Relaxed structures from a DFT study of these cases:
- an In vacancy with added H near the interface of amorphous HfO2 on amorphous In2O3
- an In vacancy near the interface of amorphous HfO2 on amorphous In2O3

They can include metastable forms and reference structures, such as a clean host or a free molecule. Learned potentials proposed many of the starting structures, and made any amorphous part.

A periodic cell (HHf40In51O158, charge -1, net moment 1 μB), relaxed in r2SCAN:
250
Lattice="11 0 0 0 11 0 0 0 26.2338" pbc="T T T"
O 10.794 9.365 0.02
O 5.805 9.474 0.214
Hf 5.403 5.539 0.287
O 9.401 7.048 0.278
Hf 7.637 8.092 0.281
O 0.907 0.722 0.542
O 3.679 6.48 0.461
O 10.869 4.449 0.626
In 9.702 0.114 0.661
O 7.658 0.733 0.65
O 2.499 3.425 0.798
In 1.735 5.511 0.85
O 2.605 9.62 1.069
In 4.261 8.355 1.266
In 5.782 0.348 1.475
In 0.581 2.685 1.473
O 3.826 1.219 1.627
O 6.258 7.186 1.584
O 8.582 9.29 1.718
O 9.694 1.728 2.05
In 10.579 8.38 2.005
O 5.447 4.661 2.082
In 7.957 3.028 2.157
O 0.701 6.706 2.41
In 2.11 0.059 2.486
In 4.053 3.158 2.583
O 8.191 5.051 2.64
O 6.139 2.107 2.748
O 2.634 4.901 2.853
O 3.79 8.06 3.246
O 0.335 9.982 3.156
O 1.384 1.823 3.285
O 5.891 10.274 3.276
In 6.479 5.984 3.417
O 10.883 3.721 3.459
In 10.036 5.572 3.472
In 7.736 9.102 3.665
In 2.287 6.77 3.938
O 9.443 7.697 3.87
In 10.285 1.757 4.119
O 8.307 2.502 4.413
In 1.777 3.856 4.483
O 6.409 7.772 4.509
In 6.564 1.144 4.618
O 2.757 10.737 4.561
O 3.725 2.816 4.684
In 4.484 9.374 4.78
O 8.023 10.634 5.003
O 0.582 5.85 5.134
In 0.899 9.91 5.239
O 6.321 5.21 5.412
O 3.142 5.448 5.492
O 1.982 8.154 5.478
O 9.242 5.238 5.556
O 10.538 0.544 5.745
O 5.082 0.291 5.873
In 9.974 7.229 5.945
In 3.123 1.19 6.077
In 7.951 3.833 6.118
O 1.099 2.873 6.233
In 4.639 4.129 6.21
O 6.335 2.622 6.35
In 6.223 7.113 6.577
O 4.542 8.329 6.576
O 10.623 9.064 6.714
In 0.023 4.609 6.882
O 8.196 8.004 6.883
In 8.769 10.178 6.87
In 2.942 6.954 7.013
O 1.749 0.105 7.505
In 0.066 1.524 7.602
O 3.865 2.566 7.586
O 9.564 3.163 7.68
O 4.668 5.707 7.687
In 5.792 1.24 7.824
O 10.254 6.288 7.902
O 1.724 5.059 8.217
O 7.207 10.662 8.182
O 7.54 5.222 8.508
O 9.89 0.008 8.608
O 1.898 7.84 8.607
In 0.51 9.469 8.629
O 6.356 7.628 8.724
O 4.432 10.968 8.7
In 8.513 7.154 8.874
In 2.808 3.58 9.144
O 1.265 2.111 9.377
O 6.893 2.202 9.44
In 5.546 9.376 9.393
In 5.715 5.755 9.513
In 0.663 6.342 9.535
H 3.145 8.352 9.537
In 8.57 3.796 9.589
In 2.712 0.445 9.65
O 10.329 8.108 9.838
In 8.197 0.451 10.012
O 4.534 4.127 10.156
O 3.724 8.641 10.295
O 10.461 4.857 10.537
O 1.325 10.17 10.481
O 9.327 2.179 10.765
O 7.972 7.38 10.911
O 6.581 10.332 10.855
In 5.58 2.548 11.126
O 3.762 1.431 11.198
In 0.287 2.841 11.155
O 2.161 3.824 11.404
O 7.387 4.396 11.443
O 5.222 6.418 11.452
O 1.645 6.586 11.556
In 2.1 8.664 11.714
In 9.547 8.431 11.753
O 8.97 10.437 11.908
In 3.573 5.291 11.96
O 6.857 1.555 12.388
In 7.095 6.36 12.456
In 8.366 2.974 12.657
In 0.029 5.619 12.676
O 0.867 1.461 12.792
In 2.933 2.268 12.946
In 6.952 10.527 12.898
O 4.653 3.58 13.026
O 10.333 3.724 13.028
O 0.306 8.979 13.049
O 9.445 6.917 13.248
O 6.107 8.592 13.293
O 3.262 8.933 13.417
In 10.347 10.867 13.422
O 3.754 6.004 13.99
O 9.285 1.582 14.059
O 1.736 3.757 14.19
O 6.336 6.077 14.419
O 3.663 0.92 14.478
O 7.308 3.539 14.459
Hf 0.198 2.547 14.614
Hf 4.558 7.911 14.578
O 9.042 9.374 14.566
O 0.675 6.234 14.66
In 2.272 10.321 14.667
Hf 5.413 4.167 14.825
O 6.924 0.263 15.002
Hf 10.447 7.894 15.069
O 0.529 0.415 15.174
Hf 2.367 5.385 15.429
O 6.41 8.447 15.472
O 1.217 8.74 15.632
Hf 7.988 2.034 15.689
O 9.766 3.429 15.789
O 3.641 3.788 15.912
O 3.893 9.607 15.976
Hf 4.93 0.527 16.122
O 9.105 6.31 16.088
O 3.423 7.058 16.234
O 5.899 2.446 16.273
Hf 7.146 6.698 16.343
Hf 8.089 9.86 16.355
O 9.186 0.597 16.607
O 1.012 2.357 16.577
O 5.765 5.214 16.669
O 9.871 8.821 16.907
Hf 9.372 4.622 17.302
O 1.798 4.966 17.343
Hf 2.378 8.453 17.286
Hf 0.15 0.729 17.394
O 6.318 10.697 17.387
O 3.615 0.993 17.546
Hf 2.631 3.042 17.634
O 8.053 3.08 17.553
O 7.38 8.259 17.58
Hf 6.277 3.872 18.028
O 1.35 10.214 17.958
O 0.834 7.364 18.087
O 7.652 5.538 18.229
O 4.455 3.257 18.558
O 10.645 4.376 18.755
O 8.577 10.101 18.81
O 1.527 1.573 18.941
Hf 10.208 8.538 18.947
O 10.093 1.468 19.018
O 3.246 8.944 19.124
Hf 6.591 9.606 19.055
Hf 1.282 5.729 19.333
Hf 2.942 0.043 19.38
O 5.839 7.823 19.522
O 2.167 3.798 19.602
O 3.203 6.181 19.62
O 9.052 7.204 19.823
O 4.994 10.685 19.854
Hf 0.252 2.845 20.118
O 6.143 4.405 20.069
Hf 7.148 6.351 20.221
Hf 8.973 0.455 20.415
O 10.561 9.895 20.386
Hf 4.126 3.559 20.531
O 7.239 1.705 20.561
O 0.483 7.43 20.58
Hf 4.033 7.597 20.595
O 3.646 1.598 20.79
O 7.21 10.151 21.017
O 0.318 4.857 21.136
O 8.465 5.061 21.246
O 1.998 10.588 21.208
O 9.608 2.391 21.322
Hf 5.666 0.673 21.527
O 5.471 6.534 21.557
Hf 7.487 3.397 21.805
Hf 9.902 6.466 21.855
Hf 0.888 9.001 21.854
O 1.099 2.389 21.972
O 3.22 4.608 21.951
O 7.823 7.483 21.987
O 5.415 2.746 22.102
O 2.774 7.937 22.141
O 9.276 0.058 22.388
O 10.009 8.441 22.687
O 4.267 10.83 22.7
Hf 2.503 0.978 22.781
Hf 8.022 9.479 22.895
Hf 1.319 4.367 22.993
O 6.483 4.683 23.179
O 0.627 6.367 23.178
Hf 10.222 1.705 23.293
Hf 6.528 6.699 23.418
O 6.77 0.213 23.486
O 8.222 2.665 23.478
Hf 4.45 4.31 23.611
O 6.117 8.734 23.581
O 0.807 0.44 23.732
O 3.062 2.7 23.755
O 9.177 6.165 23.9
O 1.136 8.862 23.948
O 10.776 3.575 24.035
O 4.609 6.325 24.086
Hf 2.604 7.176 24.186
O 2.53 5.098 24.424
Hf 5.018 10.222 24.534
O 3.113 0.337 24.827
Hf 10.415 7.748 24.771
O 8.495 8.897 24.812
O 9.363 1.032 25.019
O 3.511 8.826 24.993
Hf 7.422 1.712 25.114
In 9.413 4.697 25.419
O 5.462 1.077 25.537
O 4.956 3.837 25.531
O 6.869 6.479 25.451
Hf 1.676 10.106 25.554
O 1.159 7.056 25.701
In 3.56 2.132 25.835
O 7.896 3.454 26.205

A periodic cell (HHf40In51O158, charge -2), relaxed in r2SCAN:
250
Lattice="11 0 0 0 11 0 0 0 26.2338" pbc="T T T"
O 10.794 9.36 0.032
O 5.792 9.471 0.225
Hf 5.434 5.505 0.312
O 9.393 7.039 0.285
Hf 7.643 8.083 0.271
O 3.718 6.447 0.477
O 0.9 0.709 0.558
In 9.686 0.109 0.662
O 7.637 0.776 0.69
O 10.862 4.461 0.66
O 2.485 3.43 0.796
In 1.747 5.518 0.83
O 2.603 9.599 1.073
In 4.263 8.336 1.266
In 5.751 0.341 1.48
In 0.58 2.68 1.478
O 3.8 1.223 1.623
O 6.292 7.171 1.597
O 8.582 9.307 1.702
O 9.699 1.726 2.045
In 10.583 8.393 2.023
In 7.936 2.992 2.149
O 5.463 4.637 2.103
O 0.714 6.713 2.399
In 2.095 0.045 2.481
In 4.049 3.146 2.586
O 8.197 5.017 2.63
O 6.11 2.091 2.761
O 2.636 4.889 2.858
O 3.813 8.014 3.241
O 0.341 9.97 3.206
O 1.371 1.809 3.293
O 5.856 10.245 3.263
In 10.049 5.559 3.423
In 6.504 5.97 3.417
O 10.886 3.709 3.481
In 7.698 9.082 3.626
O 9.405 7.662 3.829
In 2.289 6.764 3.948
In 10.276 1.736 4.114
O 8.295 2.478 4.391
In 1.783 3.837 4.478
O 6.395 7.755 4.509
O 2.798 10.745 4.51
In 6.554 1.12 4.614
O 3.725 2.812 4.683
In 4.456 9.346 4.787
O 8.006 10.605 4.956
O 0.582 5.885 5.115
In 0.957 9.946 5.302
O 6.334 5.197 5.403
O 9.261 5.205 5.531
O 3.134 5.455 5.512
O 2.099 8.193 5.477
O 10.448 0.537 5.757
O 5.087 0.283 5.877
In 9.958 7.209 5.906
In 3.141 1.171 6.073
In 7.961 3.811 6.09
O 1.105 2.845 6.223
In 4.637 4.131 6.196
O 6.336 2.625 6.327
In 6.242 7.095 6.563
O 4.606 8.379 6.639
O 10.634 9.022 6.683
In 8.803 10.187 6.812
In 0.037 4.59 6.853
O 8.201 7.995 6.865
In 2.991 6.99 7.038
O 1.692 0.005 7.274
In 0.101 1.48 7.594
O 3.881 2.573 7.563
O 9.592 3.129 7.666
O 4.701 5.715 7.662
In 5.776 1.278 7.817
O 10.265 6.263 7.866
O 7.204 10.692 8.085
O 1.727 4.981 8.21
O 7.556 5.2 8.486
O 1.943 7.817 8.642
In 0.566 9.433 8.587
O 4.364 10.972 8.624
O 9.911 10.962 8.599
O 6.364 7.609 8.718
In 8.53 7.13 8.838
In 2.794 3.497 9.152
In 5.577 9.409 9.208
O 1.357 1.933 9.396
O 6.896 2.203 9.42
In 8.616 3.772 9.549
In 5.729 5.725 9.491
In 0.694 6.316 9.479
O 10.326 8.08 9.788
In 2.86 0.287 9.936
In 8.21 0.438 9.958
O 4.518 4.114 10.132
O 10.496 4.794 10.468
O 1.313 10.08 10.481
O 9.347 2.126 10.717
O 6.645 10.301 10.726
O 3.979 9.119 10.788
O 7.963 7.313 10.877
In 5.627 2.612 11.144
In 0.33 2.683 11.153
O 3.853 1.434 11.309
O 2.146 3.784 11.407
O 7.387 4.333 11.392
O 5.225 6.396 11.422
O 1.714 6.534 11.487
H 4.581 9.057 11.557
In 9.518 8.406 11.68
In 2.082 8.595 11.74
In 3.589 5.253 11.966
O 8.916 10.376 12.006
O 6.874 1.532 12.363
In 7.119 6.273 12.418
In 0.086 5.497 12.529
In 8.401 2.931 12.623
O 0.895 1.369 12.801
In 6.842 10.525 12.834
In 2.954 2.26 13.028
O 4.68 3.579 13.007
O 10.372 3.635 12.957
O 0.205 8.889 13.017
O 9.485 6.81 13.129
O 5.83 8.813 13.253
O 3.088 8.815 13.533
In 10.287 10.792 13.511
O 3.911 5.911 14.043
O 9.276 1.574 14.051
O 1.748 3.683 14.203
O 7.285 3.621 14.356
O 0.776 6.169 14.447
O 6.473 6.201 14.404
O 3.656 0.905 14.518
Hf 0.193 2.499 14.639
Hf 4.669 7.952 14.618
In 2.246 10.288 14.739
Hf 5.407 4.297 14.801
Hf 10.486 7.726 14.843
O 9.055 9.245 14.809
O 6.927 0.312 15.067
O 0.496 0.372 15.171
Hf 2.392 5.388 15.434
Hf 7.932 2.138 15.635
O 1.088 8.646 15.641
O 9.778 3.541 15.7
O 3.65 3.824 15.914
O 6.181 8.357 15.933
O 3.853 9.646 16.008
Hf 4.94 0.522 16.13
O 9.272 6.425 16.095
O 3.323 7.061 16.23
O 5.901 2.524 16.263
Hf 7.23 6.816 16.413
Hf 8.194 10.044 16.503
O 9.139 0.84 16.61
O 0.973 2.304 16.584
O 5.803 5.317 16.631
O 10.191 9.69 17.244
Hf 9.421 4.663 17.263
O 1.703 4.968 17.305
Hf 2.299 8.431 17.288
Hf 0.102 0.598 17.438
O 6.275 10.628 17.417
O 8.052 3.183 17.496
O 3.715 1.109 17.595
Hf 2.587 3.026 17.62
O 8.023 8.299 17.683
O 1.678 10.342 17.781
Hf 6.259 3.949 17.979
O 0.683 7.411 18.123
O 7.681 5.597 18.216
O 4.414 3.413 18.531
O 10.607 4.364 18.779
Hf 10.014 8.559 18.9
O 8.394 10.334 18.897
O 1.512 1.549 18.963
O 10.092 1.449 19.072
O 3.217 8.914 19.137
Hf 6.54 9.614 19.104
Hf 2.95 0.045 19.332
Hf 1.209 5.742 19.346
O 5.868 7.752 19.353
O 2.124 3.798 19.589
O 3.142 6.174 19.595
O 9.037 7.141 19.944
O 4.97 10.661 19.888
Hf 0.241 2.832 20.119
O 6.161 4.397 20.061
Hf 7.152 6.332 20.225
O 10.506 9.85 20.331
Hf 8.925 0.519 20.461
Hf 4.103 3.574 20.508
Hf 4.008 7.589 20.534
O 7.201 1.713 20.609
O 0.482 7.38 20.626
O 3.66 1.618 20.773
O 7.129 10.134 21.095
O 0.296 4.843 21.157
O 1.962 10.605 21.189
O 8.442 5.053 21.3
O 9.581 2.418 21.358
O 5.474 6.586 21.51
Hf 5.628 0.683 21.558
Hf 7.455 3.409 21.836
Hf 0.863 8.989 21.805
O 3.2 4.615 21.946
Hf 9.89 6.457 21.866
O 1.076 2.381 21.983
O 7.798 7.496 22.038
O 5.382 2.769 22.132
O 2.776 7.946 22.095
O 9.273 0.052 22.415
O 10.003 8.438 22.69
O 4.235 10.832 22.717
Hf 2.462 0.966 22.779
Hf 8.012 9.476 22.911
Hf 1.307 4.357 23.003
O 6.449 4.706 23.188
O 0.649 6.366 23.191
Hf 10.201 1.715 23.315
Hf 6.465 6.724 23.406
O 6.744 0.238 23.522
O 8.2 2.684 23.513
Hf 4.423 4.303 23.606
O 6.107 8.753 23.628
O 0.785 0.459 23.765
O 3.03 2.697 23.753
O 9.213 6.164 23.932
O 1.131 8.874 23.917
O 4.551 6.343 24.011
O 10.772 3.572 24.066
Hf 2.582 7.175 24.134
O 2.514 5.092 24.441
Hf 4.995 10.228 24.551
O 3.091 0.334 24.84
Hf 10.419 7.748 24.766
O 8.507 8.912 24.83
O 9.333 1.038 25.039
O 3.49 8.818 24.986
Hf 7.393 1.716 25.127
In 9.407 4.703 25.445
O 6.835 6.494 25.436
O 4.941 3.837 25.529
O 5.436 1.079 25.564
Hf 1.672 10.078 25.552
O 1.173 7.082 25.701
In 3.531 2.132 25.832
O 7.861 3.481 26.214

A periodic cell (HHf40In51O158, net moment 2 μB), relaxed in r2SCAN:
250
Lattice="11 0 0 0 11 0 0 0 26.2338" pbc="T T T"
O 10.808 9.382 0.002
O 5.835 9.48 0.21
Hf 5.455 5.516 0.305
O 9.432 7.074 0.306
Hf 7.653 8.103 0.271
O 3.723 6.439 0.499
O 0.921 0.716 0.572
In 9.716 0.13 0.688
O 7.677 0.838 0.716
O 10.86 4.458 0.673
O 2.493 3.415 0.775
In 1.764 5.483 0.775
O 2.62 9.615 1.073
In 4.271 8.346 1.218
In 5.791 0.349 1.462
In 0.615 2.683 1.487
O 3.829 1.215 1.639
O 6.3 7.19 1.599
O 8.609 9.334 1.689
In 10.61 8.347 1.944
O 9.737 1.767 2.077
In 7.952 2.997 2.115
O 5.501 4.649 2.103
O 0.763 6.676 2.398
In 2.116 0.038 2.494
In 4.122 3.129 2.596
O 8.221 5.019 2.626
O 6.139 2.098 2.772
O 2.685 4.811 2.858
O 0.343 9.939 3.128
O 3.817 8.042 3.22
O 5.924 10.266 3.247
O 1.39 1.794 3.321
In 10.068 5.588 3.381
In 6.54 5.99 3.418
O 10.97 3.776 3.539
In 7.766 9.108 3.626
O 9.425 7.669 3.818
In 2.402 6.674 3.862
In 10.293 1.816 4.154
O 8.312 2.514 4.42
In 1.863 3.737 4.503
O 6.435 7.788 4.517
In 6.593 1.144 4.628
O 2.748 10.61 4.597
O 3.776 2.714 4.712
In 4.588 9.347 4.719
O 8.042 10.623 4.988
O 0.568 6.078 5.228
In 0.838 9.877 5.195
O 6.345 5.207 5.417
O 1.825 7.962 5.447
O 9.325 5.203 5.496
O 3.093 5.357 5.501
O 10.539 0.545 5.737
O 5.139 0.225 5.868
In 9.858 7.24 5.943
In 3.189 1.057 6.121
In 7.973 3.838 6.116
O 1.024 2.915 6.24
In 4.66 4.078 6.212
O 6.35 2.61 6.361
O 4.419 8.224 6.456
In 6.168 7.105 6.583
O 10.598 9.061 6.685
In 0.009 4.633 6.907
O 8.137 8.024 6.901
In 8.766 10.201 6.87
In 2.895 6.851 7.079
O 1.745 0.103 7.492
In 0.06 1.529 7.595
O 3.859 2.524 7.6
O 9.531 3.174 7.678
O 4.661 5.656 7.677
In 5.804 1.244 7.856
O 10.195 6.287 7.906
O 1.723 5.066 8.217
O 7.215 10.675 8.19
O 7.527 5.241 8.502
O 9.905 0.007 8.603
O 1.847 7.815 8.595
In 0.522 9.448 8.61
O 4.399 10.924 8.64
O 6.28 7.628 8.712
In 8.474 7.182 8.89
In 2.802 3.58 9.153
O 1.245 2.119 9.361
O 6.885 2.223 9.447
In 5.544 9.402 9.412
In 5.712 5.729 9.512
In 0.632 6.357 9.537
In 2.706 0.478 9.616
In 8.569 3.821 9.591
O 10.293 8.126 9.831
In 8.218 0.469 10.018
O 4.527 4.132 10.168
O 1.396 10.137 10.437
O 10.447 4.864 10.528
O 3.991 8.595 10.652
O 9.315 2.199 10.763
O 6.572 10.414 10.843
O 7.907 7.455 10.909
In 5.575 2.544 11.136
H 4.503 7.872 11.101
O 3.758 1.436 11.169
In 0.276 2.845 11.159
O 2.155 3.804 11.38
O 7.383 4.438 11.44
O 5.193 6.43 11.459
O 1.644 6.568 11.556
In 2.118 8.645 11.677
In 9.536 8.448 11.753
O 8.959 10.454 11.91
In 3.549 5.259 11.986
O 6.849 1.585 12.417
In 7.114 6.387 12.474
In 8.356 3.003 12.663
In 0.018 5.631 12.681
O 0.861 1.461 12.781
In 2.926 2.244 12.941
In 6.935 10.544 12.895
O 4.639 3.569 13.021
O 10.329 3.732 13.021
O 0.296 8.98 13.022
O 9.408 6.91 13.226
O 6.081 8.612 13.29
In 10.339 10.867 13.43
O 3.216 8.877 13.453
O 3.766 5.977 14.004
O 9.283 1.594 14.055
O 1.733 3.76 14.174
O 6.33 6.094 14.418
O 3.661 0.903 14.465
O 7.302 3.563 14.464
Hf 0.195 2.55 14.612
Hf 4.548 7.909 14.596
O 9.041 9.375 14.563
O 0.664 6.239 14.655
In 2.263 10.309 14.663
Hf 5.398 4.18 14.825
O 6.921 0.269 15.001
Hf 10.436 7.898 15.078
O 0.528 0.419 15.168
Hf 2.353 5.383 15.433
O 6.412 8.458 15.472
O 1.197 8.745 15.639
Hf 7.982 2.044 15.683
O 9.767 3.439 15.784
O 3.63 3.789 15.913
O 3.885 9.607 15.988
Hf 4.926 0.53 16.121
O 9.104 6.316 16.086
O 3.404 7.056 16.234
O 5.892 2.453 16.268
Hf 7.146 6.704 16.343
Hf 8.082 9.869 16.352
O 9.182 0.606 16.602
O 1.009 2.36 16.573
O 5.759 5.223 16.666
O 9.861 8.825 16.907
Hf 9.373 4.625 17.302
O 1.786 4.965 17.345
Hf 2.37 8.461 17.287
Hf 0.144 0.736 17.393
O 6.315 10.704 17.385
O 3.611 0.999 17.544
O 8.051 3.088 17.547
Hf 2.627 3.043 17.638
O 7.374 8.268 17.577
Hf 6.273 3.878 18.023
O 1.341 10.219 17.963
O 0.829 7.367 18.088
O 7.65 5.545 18.224
O 4.451 3.266 18.56
O 10.639 4.379 18.763
O 8.576 10.108 18.813
O 1.524 1.579 18.942
Hf 10.206 8.543 18.944
O 10.09 1.474 19.021
O 3.241 8.95 19.126
Hf 6.591 9.615 19.054
Hf 1.28 5.732 19.333
Hf 2.94 0.051 19.377
O 5.844 7.83 19.523
O 2.164 3.802 19.61
O 3.206 6.176 19.618
O 9.056 7.206 19.824
O 4.993 10.696 19.85
Hf 0.25 2.85 20.122
O 6.148 4.407 20.067
Hf 7.153 6.353 20.216
Hf 8.975 0.461 20.418
O 10.561 9.898 20.386
Hf 4.124 3.575 20.531
O 7.244 1.712 20.569
O 0.486 7.429 20.58
Hf 4.038 7.598 20.581
O 3.651 1.609 20.791
O 7.209 10.16 21.022
O 0.317 4.859 21.147
O 1.997 10.602 21.211
O 9.612 2.393 21.332
O 8.466 5.067 21.253
Hf 5.662 0.686 21.517
O 5.477 6.532 21.55
Hf 7.489 3.404 21.81
Hf 0.891 9.006 21.841
Hf 9.91 6.468 21.854
O 1.099 2.392 21.982
O 3.22 4.618 21.966
O 7.83 7.485 21.994
O 5.415 2.759 22.106
O 2.785 7.95 22.13
O 9.285 0.061 22.395
O 10.019 8.444 22.686
O 4.275 10.838 22.7
Hf 2.506 0.984 22.782
Hf 8.029 9.482 22.891
Hf 1.327 4.369 22.999
O 6.488 4.686 23.195
O 0.652 6.378 23.175
Hf 10.23 1.705 23.299
Hf 6.517 6.707 23.408
O 6.779 0.222 23.501
O 8.234 2.675 23.487
Hf 4.456 4.312 23.616
O 6.123 8.742 23.579
O 0.817 0.454 23.757
O 3.069 2.704 23.76
O 9.213 6.169 23.916
O 1.153 8.874 23.936
O 10.792 3.572 24.057
O 4.6 6.333 24.066
Hf 2.612 7.183 24.155
O 2.525 5.103 24.451
Hf 5.03 10.228 24.524
O 3.128 0.333 24.829
Hf 10.433 7.76 24.759
O 8.509 8.897 24.807
O 9.363 1.03 25.036
O 3.526 8.814 25.009
Hf 7.434 1.718 25.108
In 9.435 4.688 25.416
O 6.875 6.498 25.446
O 4.961 3.837 25.542
Hf 1.688 10.105 25.55
O 5.477 1.073 25.553
O 1.181 7.078 25.701
In 3.57 2.128 25.831
O 7.883 3.489 26.187

A periodic cell (HHf40In51O158, charge -2), relaxed in r2SCAN:
250
Lattice="11 0 0 0 11 0 0 0 26.2338" pbc="T T T"
O 10.8 9.365 0.013
O 5.806 9.464 0.215
Hf 5.438 5.51 0.319
O 9.411 7.051 0.285
Hf 7.648 8.084 0.27
O 3.724 6.453 0.487
O 0.913 0.714 0.553
O 10.885 4.455 0.628
In 9.707 0.112 0.667
O 7.656 0.754 0.674
O 2.508 3.428 0.805
In 1.758 5.52 0.834
O 2.623 9.612 1.058
In 4.274 8.342 1.272
In 5.778 0.337 1.483
In 0.591 2.687 1.476
O 3.827 1.221 1.627
O 6.298 7.172 1.598
O 8.584 9.3 1.704
In 10.58 8.367 1.988
O 9.706 1.732 2.055
O 5.478 4.637 2.111
In 7.955 3.007 2.162
O 0.724 6.706 2.405
In 2.107 0.053 2.468
In 4.058 3.15 2.592
O 8.209 5.031 2.637
O 6.137 2.09 2.765
O 2.656 4.901 2.864
O 3.816 8.039 3.248
O 0.353 9.953 3.153
O 1.388 1.817 3.285
O 5.874 10.251 3.274
In 6.512 5.975 3.433
O 10.906 3.73 3.463
In 10.053 5.574 3.458
In 7.716 9.09 3.643
O 9.428 7.681 3.848
In 2.302 6.773 3.956
In 10.297 1.771 4.13
O 8.315 2.497 4.425
In 1.792 3.865 4.489
O 6.416 7.757 4.526
O 2.766 10.754 4.543
In 6.572 1.13 4.628
O 3.728 2.822 4.695
In 4.455 9.353 4.809
O 8.039 10.624 4.97
O 0.589 5.897 5.133
In 0.923 9.906 5.23
O 6.336 5.202 5.424
O 9.258 5.219 5.544
O 3.145 5.463 5.523
O 2.111 8.205 5.479
O 10.537 0.534 5.743
O 5.08 0.287 5.871
In 9.955 7.219 5.937
In 3.131 1.189 6.075
In 7.96 3.828 6.143
O 1.081 2.874 6.213
In 4.642 4.133 6.22
O 6.331 2.623 6.344
In 6.25 7.093 6.594
O 4.605 8.358 6.643
O 10.65 9.046 6.681
In 8.802 10.185 6.838
In 0.033 4.615 6.883
O 8.208 8.014 6.888
In 2.986 6.983 7.065
O 1.752 0.112 7.483
In 0.068 1.521 7.599
O 3.861 2.564 7.595
O 9.571 3.156 7.68
O 4.693 5.694 7.704
In 5.788 1.251 7.827
O 10.255 6.284 7.897
O 7.22 10.687 8.113
O 1.722 5.037 8.218
O 7.565 5.204 8.458
O 1.888 7.817 8.613
In 0.555 9.444 8.608
O 9.915 10.985 8.599
O 6.383 7.589 8.746
O 4.405 10.955 8.661
In 8.535 7.154 8.878
In 2.807 3.581 9.163
In 5.55 9.377 9.281
O 1.256 2.107 9.375
O 6.886 2.206 9.429
In 5.767 5.691 9.525
In 0.681 6.343 9.534
In 2.716 0.477 9.641
In 8.575 3.803 9.594
O 10.339 8.116 9.821
In 8.212 0.45 9.985
O 4.536 4.118 10.169
O 10.465 4.864 10.526
O 1.411 10.124 10.453
O 4.018 8.614 10.603
O 9.321 2.178 10.753
O 6.613 10.331 10.75
O 8.012 7.359 10.914
In 5.589 2.542 11.141
H 4.549 7.932 11.084
O 3.762 1.433 11.196
In 0.277 2.845 11.162
O 2.159 3.812 11.392
O 7.341 4.409 11.402
O 5.188 6.422 11.434
O 1.669 6.575 11.569
In 9.587 8.44 11.741
In 2.179 8.648 11.692
O 8.958 10.425 11.901
In 3.566 5.257 11.998
O 6.86 1.51 12.383
In 7.042 6.541 12.507
In 8.33 2.996 12.639
In 0.027 5.624 12.681
O 0.851 1.469 12.782
In 6.884 10.445 12.824
In 2.924 2.253 12.959
O 4.648 3.559 13.026
O 10.313 3.731 13.005
O 0.302 9.006 13.056
O 6.062 8.558 13.211
O 9.47 6.946 13.254
In 10.303 10.875 13.43
O 3.247 8.885 13.469
O 9.264 1.609 14.043
O 3.871 5.94 14.039
O 1.722 3.763 14.183
O 7.261 3.566 14.421
O 3.636 0.923 14.49
O 6.409 6.137 14.481
Hf 0.182 2.554 14.609
O 0.688 6.255 14.636
Hf 4.692 7.953 14.606
O 8.963 9.344 14.572
In 2.264 10.294 14.665
Hf 5.386 4.253 14.821
O 6.88 0.267 15.023
Hf 10.451 7.923 15.048
O 0.506 0.406 15.152
Hf 2.37 5.418 15.443
O 1.226 8.707 15.615
Hf 7.943 2.07 15.658
O 9.757 3.498 15.74
O 6.297 8.406 15.843
O 3.626 3.809 15.919
O 3.886 9.64 15.985
Hf 4.919 0.516 16.12
O 9.168 6.412 16.155
O 3.386 7.059 16.248
O 5.893 2.47 16.293
Hf 8.081 9.91 16.366
Hf 7.162 6.753 16.461
O 9.141 0.669 16.576
O 0.968 2.33 16.58
O 5.765 5.243 16.692
O 10.021 9.153 16.862
Hf 9.392 4.642 17.285
O 1.738 4.968 17.327
Hf 2.329 8.428 17.292
Hf 0.121 0.666 17.364
O 6.283 10.648 17.414
O 8.06 3.113 17.52
O 3.656 1.046 17.575
Hf 2.6 3.045 17.626
O 7.832 8.254 17.758
O 1.498 10.286 17.854
Hf 6.265 3.871 18.012
O 0.717 7.397 18.102
O 7.659 5.529 18.255
O 4.422 3.319 18.552
O 10.62 4.363 18.771
Hf 9.953 8.526 18.82
O 8.518 10.255 18.81
O 1.519 1.571 18.938
O 10.101 1.452 19.02
O 3.211 8.935 19.13
Hf 6.592 9.593 19.07
Hf 2.935 0.043 19.34
Hf 1.226 5.744 19.346
O 5.844 7.763 19.388
O 2.142 3.804 19.603
O 3.156 6.191 19.588
O 9.064 7.109 19.904
O 4.98 10.634 19.877
Hf 0.25 2.829 20.111
O 6.138 4.376 20.082
Hf 7.142 6.318 20.228
O 10.514 9.8 20.275
Hf 8.966 0.479 20.418
Hf 4.106 3.548 20.524
Hf 4.019 7.6 20.538
O 7.223 1.687 20.575
O 0.508 7.334 20.638
O 3.652 1.588 20.776
O 7.197 10.125 21.032
O 0.295 4.816 21.163
O 1.947 10.602 21.189
O 9.598 2.379 21.331
O 8.441 5.031 21.282
Hf 5.647 0.655 21.531
O 5.472 6.57 21.519
Hf 7.459 3.381 21.819
Hf 0.856 8.971 21.776
Hf 9.903 6.428 21.854
O 1.089 2.365 21.977
O 3.211 4.606 21.952
O 7.808 7.473 22.009
O 5.394 2.73 22.122
O 2.778 7.942 22.098
O 9.311 0.022 22.379
O 10.008 8.414 22.669
O 4.25 10.817 22.703
Hf 2.48 0.955 22.778
Hf 8.03 9.459 22.889
Hf 1.318 4.34 23.005
O 6.454 4.684 23.177
O 0.641 6.34 23.204
Hf 10.216 1.689 23.298
Hf 6.487 6.705 23.406
O 6.767 0.211 23.487
O 8.216 2.663 23.492
Hf 4.431 4.299 23.616
O 6.119 8.737 23.598
O 0.805 0.454 23.776
O 3.037 2.692 23.756
O 9.2 6.15 23.922
O 1.129 8.864 23.902
O 4.571 6.333 24.026
O 10.777 3.549 24.053
Hf 2.591 7.172 24.128
O 2.525 5.089 24.441
Hf 5.011 10.215 24.536
O 3.113 0.328 24.834
Hf 10.428 7.736 24.755
O 8.511 8.89 24.807
O 9.347 1.013 25.021
O 3.499 8.815 24.969
Hf 7.414 1.702 25.118
In 9.422 4.678 25.421
O 6.847 6.485 25.44
O 5.458 1.068 25.545
O 4.953 3.834 25.537
Hf 1.679 10.075 25.534
O 1.187 7.088 25.7
In 3.55 2.123 25.835
O 7.886 3.458 26.209
